Relaxed surfaces of Ti4Co7Si6 (Im-3m)

Miller indices refer to the conventional cell with roughly a = 7.5 Å. A slab's termination, or an adsorbate's site, needn't be the most stable one. Unless it was free, the lattice is the bulk crystal's, which may come from another functional.

A (211) slab (28 Co, 24 Si and 16 Ti atoms), relaxed in r2SCAN:
68
Lattice="6.436 0 0 0 10.51 0 0 0 26.8359" pbc="T T F"
Ti 3.165 2.811 7.597
Si 3.627 5.343 7.714
Si 5.633 1.717 7.876
Si 5.51 8.783 7.969
Co 5.386 3.897 8.236
Co 5.458 6.58 8.253
Co 1.068 2.617 8.796
Ti 1.098 5.253 8.79
Co 0.969 7.931 8.894
Ti 0.896 10.467 8.943
Co 4.469 0.054 9.025
Co 3.229 3.907 9.621
Si 2.958 8.816 9.592
Co 3.206 6.526 9.651
Si 2.891 1.58 9.793
Si 5.079 5.243 10.019
Ti 5.316 2.585 10.375
Ti 5.366 7.862 10.399
Si 1.348 3.573 10.904
Si 1.37 6.94 10.906
Si 5.675 10.497 10.882
Co 1.075 1.313 11.14
Co 1.117 9.214 11.133
Ti 3.229 10.459 11.833
Co 3.21 2.611 11.881
Co 0.017 5.257 11.929
Ti 3.179 5.274 11.879
Co 3.227 7.907 11.871
Co 5.375 1.321 12.69
Co 5.389 9.187 12.695
Si 5.056 3.592 12.867
Si 5.074 6.912 12.887
Si 0.802 0.005 13.005
Ti 1.055 2.64 13.425
Ti 1.091 7.895 13.411
Si 1.344 5.26 13.831
Si 3.507 1.657 13.949
Si 3.526 8.847 13.969
Co 3.193 3.932 14.14
Co 3.206 6.576 14.146
Co 2.128 0.002 14.907
Ti 5.403 0.019 14.957
Co 5.355 2.652 14.964
Ti 5.352 5.204 15.003
Co 5.372 7.866 14.955
Co 1.028 3.959 15.703
Co 1.07 6.568 15.696
Si 0.776 1.685 15.93
Si 0.798 8.827 15.932
Si 2.906 5.242 15.954
Ti 3.215 2.607 16.437
Ti 3.266 7.84 16.46
Si 3.503 10.498 16.817
Si 5.69 6.835 17.043
Co 5.375 1.271 17.185
Si 5.624 3.561 17.244
Co 5.352 9.162 17.215
Co 4.112 5.309 17.81
Co 1.176 2.676 17.941
Ti 1.249 5.212 17.893
Co 1.078 7.872 18.039
Ti 1.047 10.508 18.046
Co 3.123 1.325 18.583
Co 3.196 9.152 18.6
Si 3.072 3.528 18.867
Si 2.949 6.972 18.96
Si 4.954 0.088 19.122
Ti 5.417 8.066 19.239

A (111) slab (35 Co, 30 Si and 20 Ti atoms), relaxed in r2SCAN with the first 31 atoms held:
85
Lattice="10.51 0 0 5.255 9.1019 0 0 0 24.6465" pbc="T T F"
Ti 0 0 10.568
Co 2.627 0 10.568
Ti 5.255 0 10.568
Co 7.882 0 10.568
Co 1.314 2.275 10.568
Co 9.196 2.275 10.568
Ti 2.627 4.551 10.568
Ti 7.882 4.551 10.568
Co 3.941 6.826 10.568
Co 6.569 6.826 10.568
Si 3.583 2.069 10.86
Si 6.927 2.069 10.86
Si 5.255 4.965 10.86
Co 10.51 6.068 11.641
Si 1.672 0.965 12.421
Si 8.838 0.965 12.421
Si 5.255 7.171 12.421
Co 3.941 0.758 12.713
Co 6.569 0.758 12.713
Co 2.627 3.034 12.713
Ti 5.255 3.034 12.713
Co 7.882 3.034 12.713
Ti 10.51 3.034 12.713
Co 3.941 5.309 12.713
Co 6.569 5.309 12.713
Ti 7.882 7.585 12.713
Ti 13.137 7.585 12.713
Si 8.838 5.103 13.006
Si 12.182 5.103 13.006
Si 10.51 7.999 13.006
Co 0 0 13.786
Co 0 0 8.014
Si 5.255 1.102 8.099
Si 3.582 4 8.099
Si 6.928 4 8.099
Ti 2.586 1.493 8.542
Ti 7.924 1.493 8.542
Co 9.127 3.867 8.526
Co 11.893 3.867 8.526
Co 7.912 5.971 8.526
Co 13.108 5.971 8.526
Ti 5.255 6.116 8.542
Co 9.295 8.366 8.526
Co 11.725 8.366 8.526
Si 10.51 2.094 8.558
Ti 10.51 6.068 8.564
Si 7.068 8.055 8.558
Si 13.952 8.055 8.558
Co 5.255 3.034 9.53
Si 10.51 4.122 10.307
Si 8.825 7.041 10.307
Si 12.195 7.041 10.307
Si 5.255 1.113 14.526
Si 3.592 3.994 14.526
Si 6.918 3.994 14.526
Ti 2.656 1.533 14.93
Ti 7.854 1.533 14.93
Co 9.208 3.814 14.881
Co 11.812 3.814 14.881
Ti 5.255 6.036 14.93
Co 7.907 6.067 14.881
Co 13.113 6.067 14.881
Co 9.209 8.323 14.881
Co 11.811 8.323 14.881
Ti 10.51 6.068 14.965
Si 10.51 1.955 15.139
Si 6.948 8.124 15.139
Si 14.072 8.124 15.139
Co 5.255 3.034 15.844
Ti 0 0 16.88
Co 2.613 0.083 16.932
Ti 5.255 0.071 16.857
Co 7.897 0.083 16.932
Co 1.379 2.222 16.932
Co 9.131 2.222 16.932
Si 10.51 4.028 16.871
Ti 2.689 4.515 16.857
Ti 7.821 4.515 16.857
Co 4.02 6.797 16.932
Co 6.49 6.797 16.932
Si 8.743 7.088 16.871
Si 12.277 7.088 16.871
Si 3.601 2.079 17.404
Si 6.909 2.079 17.404
Si 5.255 4.944 17.404

A (110) slab (14 Co, 12 Si and 8 Ti atoms), relaxed in r2SCAN with the first 15 atoms held:
34
Lattice="6.436 0 0 -2.1453 6.0679 0 0 0 23.8962" pbc="T T F"
Co 3.218 0 9.977
Ti 1.073 1.517 9.977
Co -1.073 3.034 9.977
Ti 3.218 4.551 9.977
Si 5.071 0.965 10.933
Si -0.78 5.103 10.933
Co 3.218 2.275 11.291
Co 1.073 3.792 11.291
Co 0 0 12.605
Ti 3.218 0 12.605
Si 1.365 1.931 12.605
Ti -1.073 3.034 12.605
Si 2.926 4.137 12.605
Co 3.218 2.275 13.919
Co 1.073 3.792 13.919
Si 0.829 1.173 7.313
Si 3.461 4.895 7.313
Ti 3.218 0 7.53
Ti -1.073 3.034 7.53
Co 2.145 3.034 7.623
Co 5.361 0.76 8.589
Co -1.07 5.307 8.589
Si 3.507 2.071 9.04
Si 0.784 3.997 9.04
Si 5.07 0.966 14.262
Si -0.78 5.102 14.262
Co 3.218 0 15.225
Co -1.073 3.034 15.225
Ti 1.078 1.525 15.289
Ti 3.212 4.543 15.289
Si 3.589 2.013 16.214
Si 0.702 4.054 16.214
Co 5.493 0.667 16.403
Co -1.202 5.401 16.403

A (100) slab (21 Co, 18 Si and 12 Ti atoms), relaxed in r2SCAN with the first 24 atoms held:
51
Lattice="7.4317 0 0 0 7.4317 0 0 0 25.341" pbc="T T F"
Si 0 0 10.559
Co 3.716 0 11.066
Ti 1.858 1.858 11.066
Ti 5.574 1.858 11.066
Co 0 3.716 11.066
Ti 1.858 5.574 11.066
Ti 5.574 5.574 11.066
Si 3.716 3.716 11.572
Co 0 0 12.924
Si 2.364 0 12.924
Si 5.067 0 12.924
Co 3.716 1.858 12.924
Si 0 2.364 12.924
Co 1.858 3.716 12.924
Co 5.574 3.716 12.924
Si 0 5.067 12.924
Co 3.716 5.574 12.924
Si 3.716 3.716 14.275
Co 3.716 0 14.782
Ti 1.858 1.858 14.782
Ti 5.574 1.858 14.782
Co 0 3.716 14.782
Ti 1.858 5.574 14.782
Ti 5.574 5.574 14.782
Co 3.716 0 7.413
Co 0 3.716 7.413
Ti 1.871 1.871 7.464
Ti 5.561 1.871 7.464
Ti 1.871 5.561 7.464
Ti 5.561 5.561 7.464
Si 0 0 7.763
Co 1.836 0 9.216
Co 5.596 0 9.216
Si 3.716 1.37 9.2
Co 0 1.836 9.216
Si 1.37 3.716 9.2
Si 6.061 3.716 9.2
Co 0 5.596 9.216
Si 3.716 6.061 9.2
Co 3.716 3.716 9.323
Si 0 0 15.294
Co 3.716 3.716 16.398
Co 1.904 0 16.588
Co 5.527 0 16.588
Co 0 1.904 16.588
Co 0 5.527 16.588
Si 3.716 1.392 16.663
Si 1.392 3.716 16.663
Si 6.04 3.716 16.663
Si 3.716 6.04 16.663
Si 0 0 17.799

A (321) slab (42 Co, 36 Si and 24 Ti atoms), relaxed in r2SCAN with the first 36 atoms held:
102
Lattice="6.436 0 0 -2.1453 16.0543 0 0 0 26.6172" pbc="T T F"
Ti 5.363 6.307 11.322
Ti 1.073 14.334 11.322
Si 2.926 10.633 11.593
Si 1.365 5.264 11.684
Co 3.218 0.86 11.819
Co 3.218 12.901 11.819
Si -0.78 8.809 12.225
Co 0 3.44 12.316
Ti 3.218 3.44 12.316
Co 1.073 7.454 12.316
Ti -1.073 11.467 12.316
Co 3.218 15.481 12.316
Si -1.365 14.126 12.406
Co 3.218 6.02 12.812
Co 1.073 10.034 12.812
Si 5.071 1.616 12.947
Si 1.365 12.301 13.038
Ti 1.073 0.573 13.309
Ti 3.218 8.601 13.309
Si 5.071 4.9 13.579
Si 1.365 15.585 13.67
Co 5.363 7.167 13.805
Co 3.218 11.181 13.805
Si 1.365 3.075 14.211
Co 3.218 1.72 14.302
Ti 1.073 5.734 14.302
Co -1.073 9.747 14.302
Co 0 13.761 14.302
Ti 3.218 13.761 14.302
Si 0.78 8.392 14.392
Co 5.363 0.287 14.798
Co 3.218 4.3 14.798
Si -1.365 11.937 14.934
Si 3.51 6.568 15.024
Ti 5.363 2.867 15.295
Ti 1.073 10.894 15.295
Ti 3.241 1.674 7.649
Si 0.736 6.226 7.632
Si 5.668 0.629 7.678
Co 1.259 8.412 7.992
Co -1.164 12.282 7.977
Si 3.602 4.286 8.166
Si 3.183 9.698 8.325
Co 5.365 2.784 8.388
Co 1.163 10.817 8.439
Ti -1.215 14.772 8.448
Ti 3.207 7.018 8.533
Co 2.185 15.017 8.608
Co 1.047 1.447 8.792
Co 5.389 5.512 8.846
Si 0.813 13.099 8.813
Si -0.741 7.831 8.965
Ti 1.096 4.01 9.243
Ti 3.215 12.141 9.271
Si 2.84 0.248 9.619
Si -0.795 10.895 9.662
Co 3.208 2.591 9.802
Co 1.096 6.608 9.846
Ti 5.309 1.127 10.288
Co 3.238 5.158 10.326
Ti 1.185 9.196 10.276
Co -1.053 13.176 10.329
Si 3.498 14.529 10.296
Si 5.089 3.812 10.395
Co 4.266 9.124 10.434
Co 1.06 11.775 10.815
Co -1.097 15.77 10.833
Si 1.343 1.989 11.026
Si 2.929 7.342 11.028
Si 3.51 9.841 15.616
Si -1.363 15.235 15.561
Co 1.044 1.442 15.779
Co 5.357 5.437 15.797
Co 2.16 8.055 16.246
Si 1.397 13.403 16.191
Si 2.912 2.678 16.305
Co 1.037 4.011 16.256
Co 3.204 12.014 16.271
Ti 1.074 16.045 16.315
Ti 5.276 8.021 16.375
Si 0.8 6.212 16.821
Co -1.074 10.609 16.773
Co 3.277 14.585 16.767
Si 5.668 0.778 17.177
Ti -1.024 13.241 17.306
Ti 3.192 5.097 17.387
Si 0.799 9.539 17.597
Co -0.954 15.813 17.737
Si 5.611 4.11 17.782
Co 1.079 11.767 17.771
Co 4.209 2.302 17.985
Ti 3.281 10.261 18.135
Ti 1.221 2.391 18.153
Co 5.405 6.397 18.207
Co 1.043 14.403 18.193
Si 2.893 12.992 18.37
Si 3.48 7.573 18.453
Co 1.107 4.928 18.623
Co -1.08 8.849 18.664
Si 3.02 0.534 18.829
Ti 0.953 7.427 19.02
Si -0.744 11.091 18.985

A (321) slab (42 Co, 36 Si and 24 Ti atoms), relaxed in r2SCAN with the first 38 atoms held:
102
Lattice="6.436 0 0 -2.1453 16.0543 0 0 0 26.3464" pbc="T T F"
Si 0.78 13.083 10.961
Si -0.78 7.714 11.052
Ti 1.073 4.014 11.322
Ti 3.218 12.041 11.322
Si 2.926 0.313 11.593
Si -0.78 10.998 11.684
Co 3.218 2.58 11.819
Co 1.073 6.594 11.819
Si 3.51 14.543 12.225
Ti 5.363 1.147 12.316
Co 3.218 5.16 12.316
Ti 1.073 9.174 12.316
Co 4.291 9.174 12.316
Co -1.073 13.187 12.316
Si 5.071 3.805 12.406
Co 1.073 11.754 12.812
Co -1.073 15.768 12.812
Si 2.926 7.35 12.947
Si 1.365 1.981 13.038
Ti 5.363 6.307 13.309
Ti 1.073 14.334 13.309
Si 2.926 10.633 13.579
Si 1.365 5.264 13.67
Co 3.218 0.86 13.805
Co 3.218 12.901 13.805
Si -0.78 8.809 14.211
Co 0 3.44 14.302
Ti 3.218 3.44 14.302
Co 1.073 7.454 14.302
Ti -1.073 11.467 14.302
Co 3.218 15.481 14.302
Si -1.365 14.126 14.392
Co 3.218 6.02 14.798
Co 1.073 10.034 14.798
Si 5.071 1.616 14.934
Si 1.365 12.301 15.024
Ti 1.073 0.573 15.295
Ti 3.218 8.601 15.295
Si -1.428 11.904 7.603
Ti 3.352 15.518 7.601
Si 3.545 6.372 7.667
Ti 1.106 7.382 7.653
Co 5.355 1.971 8.003
Co -1.073 14.115 7.957
Si 1.434 9.99 8.152
Si 0.819 15.366 8.151
Co 1.05 0.507 8.405
Ti 5.231 4.46 8.424
Co 3.213 8.514 8.39
Ti 1.026 12.703 8.457
Co 2.198 4.732 8.605
Si 0.862 2.807 8.809
Co 5.342 7.187 8.8
Co 3.236 11.16 8.846
Si 3.495 13.399 9.025
Ti 3.263 1.775 9.212
Ti -1.056 9.718 9.26
Si 0.688 5.979 9.625
Si 5.651 0.679 9.795
Co 1.067 8.316 9.809
Co -1.062 12.312 9.829
Ti -0.978 14.923 10.237
Si 3.505 4.191 10.282
Ti 3.169 6.841 10.274
Co 1.09 10.882 10.32
Co 5.403 2.893 10.352
Si 2.94 9.522 10.419
Co 2.136 14.885 10.367
Co 1.086 1.464 10.815
Co 5.336 5.457 10.843
Si 5.064 4.911 15.566
Si 1.362 15.578 15.587
Co 5.331 7.183 15.785
Co 3.243 11.179 15.797
Si 1.389 3.062 16.21
Co 0.021 13.81 16.189
Co 3.193 1.686 16.266
Ti 1.062 5.694 16.292
Si 0.774 8.394 16.296
Co -1.083 9.779 16.276
Ti 3.132 13.744 16.339
Co 5.348 0.264 16.761
Co 3.274 4.253 16.778
Si -1.325 12.033 16.955
Si 3.506 6.505 17.181
Ti 5.393 2.901 17.311
Ti 1.113 10.787 17.325
Co 5.484 5.504 17.738
Si -1.411 15.124 17.666
Co 1.052 1.375 17.771
Si 3.536 9.88 17.792
Co 2.087 8.078 17.981
Ti -0.931 8.106 18.122
Ti 1.08 15.956 18.083
Co 1.031 4.073 18.194
Co 3.151 12.143 18.175
Si 1.132 13.244 18.275
Si 2.861 2.64 18.367
Co -0.9 10.663 18.642
Co 3.01 14.57 18.633
Si 0.914 6.276 18.802
Si 5.642 0.742 18.959

A (211) slab (28 Co, 24 Si and 16 Ti atoms), relaxed in r2SCAN with the first 26 atoms held:
68
Lattice="6.436 0 0 0 10.51 0 0 0 26.4223" pbc="T T F"
Si 3.51 1.672 10.936
Si 3.51 8.838 10.936
Co 3.218 3.941 11.142
Co 3.218 6.569 11.142
Co 2.145 0 11.901
Ti 5.363 0 11.901
Co 5.363 2.627 11.901
Ti 5.363 5.255 11.901
Co 5.363 7.882 11.901
Co 1.073 3.941 12.659
Co 1.073 6.569 12.659
Si 0.78 1.672 12.866
Si 0.78 8.838 12.866
Si 2.926 5.255 13.004
Ti 3.218 2.627 13.418
Ti 3.218 7.882 13.418
Si 3.51 0 13.832
Si 5.656 3.583 13.97
Si 5.656 6.927 13.97
Co 5.363 1.314 14.176
Co 5.363 9.196 14.176
Ti 1.073 0 14.935
Co 1.073 2.627 14.935
Ti 1.073 5.255 14.935
Co 4.291 5.255 14.935
Co 1.073 7.882 14.935
Si 5.796 0 7.647
Ti 5.35 2.584 7.617
Ti 5.35 7.926 7.617
Si 1.364 3.526 7.814
Si 1.364 6.984 7.814
Co 1.12 1.345 8.233
Co 1.12 9.165 8.233
Ti 3.232 0 8.797
Co 3.235 2.654 8.809
Co 3.235 7.856 8.809
Ti 3.052 5.255 8.938
Co 0.173 5.255 8.964
Co 5.364 1.326 9.604
Co 5.364 9.184 9.604
Si 5.059 3.679 9.825
Si 5.059 6.831 9.825
Si 0.791 0 9.999
Ti 1.059 2.652 10.357
Ti 1.059 7.858 10.357
Si 1.36 5.255 10.849
Co 3.177 1.302 15.675
Co 3.177 9.208 15.675
Si 2.923 3.559 15.887
Si 2.923 6.951 15.887
Si 5.052 0 15.967
Ti 5.367 2.63 16.474
Ti 5.367 7.88 16.474
Si 5.707 5.255 16.83
Si 1.355 1.674 17.185
Co 1.112 3.944 17.181
Co 1.112 6.566 17.181
Si 1.355 8.836 17.185
Co 6.278 0 17.77
Ti 3.37 0 17.87
Co 3.331 2.59 17.918
Ti 3.304 5.255 17.866
Co 3.331 7.92 17.918
Co 5.3 3.896 18.613
Co 5.3 6.614 18.613
Si 5.172 1.689 18.88
Si 5.172 8.821 18.88
Si 0.642 5.255 18.965

A (310) slab (35 Co, 30 Si and 20 Ti atoms), relaxed in r2SCAN with the first 30 atoms held:
85
Lattice="7.4317 0 0 -3.7158 11.7505 0 0 0 26.6645" pbc="T T F"
Si 3.716 7.157 11.409
Co 0 1.763 11.57
Co 0 7.638 11.57
Si 3.716 1.602 12.05
Ti 1.858 3.525 12.157
Ti 5.574 3.525 12.157
Si -1.351 9.4 12.157
Si 1.351 9.4 12.157
Co 3.716 9.4 12.157
Si 0 5.448 12.264
Co 3.716 5.288 12.745
Co 0 11.163 12.745
Si 3.716 11.644 12.905
Co 1.858 1.175 13.332
Co 5.574 1.175 13.332
Ti -1.858 7.05 13.332
Ti 1.858 7.05 13.332
Si 0 2.457 13.76
Co 3.716 2.938 13.92
Co 0 8.813 13.92
Si 3.716 8.653 14.4
Co 0 4.7 14.507
Si 2.364 4.7 14.507
Si 5.067 4.7 14.507
Ti -1.858 10.575 14.507
Ti 1.858 10.575 14.507
Si 3.716 0.748 14.614
Co 0 0.588 15.095
Co 3.716 6.463 15.095
Si 0 6.943 15.255
Si 3.716 10.87 7.341
Ti 1.551 1.245 7.599
Ti 5.881 1.245 7.599
Co 0 2.933 8.154
Si 0 9.382 8.233
Co 3.716 8.669 8.253
Ti 1.87 4.683 8.715
Ti 5.562 4.683 8.715
Co -1.872 10.598 8.656
Co 1.872 10.598 8.656
Si 3.716 0.143 8.847
Co 3.716 6.458 9.19
Co 0 0.584 9.256
Si 0 6.312 9.659
Ti -1.913 8.202 9.756
Ti 1.913 8.202 9.756
Co 3.716 2.31 9.902
Si 1.393 2.384 9.858
Si 6.039 2.384 9.858
Si 3.716 10.154 9.945
Co 0 4.128 10.433
Co 0 10.044 10.403
Si 3.716 4.579 10.523
Ti 1.935 0.005 10.944
Ti 5.496 0.005 10.944
Co -1.848 5.86 10.982
Co 1.848 5.86 10.982
Ti 1.873 2.327 15.74
Ti 5.558 2.327 15.74
Co -1.842 8.244 15.671
Co 1.842 8.244 15.671
Si 0 9.539 16.202
Co 3.716 4.112 16.289
Co 3.716 9.996 16.258
Co 3.716 0.038 16.668
Si 0 3.924 16.764
Ti -1.84 5.825 16.849
Ti 1.84 5.825 16.849
Si 3.716 7.752 16.85
Si 1.434 0.008 16.936
Si 5.998 0.008 16.936
Co 0 1.723 17.454
Co 0 7.677 17.517
Si 3.716 2.187 17.68
Co 1.905 3.546 17.997
Co 5.527 3.546 17.997
Ti -2.058 9.268 18.022
Ti 2.058 9.268 18.022
Si 3.716 4.847 18.517
Co 3.716 11.044 18.512
Co 0 5.355 18.604
Co 3.716 7.107 18.895
Si 0 3.16 19.168
Si -1.433 6.969 19.202
Si 1.433 6.969 19.202
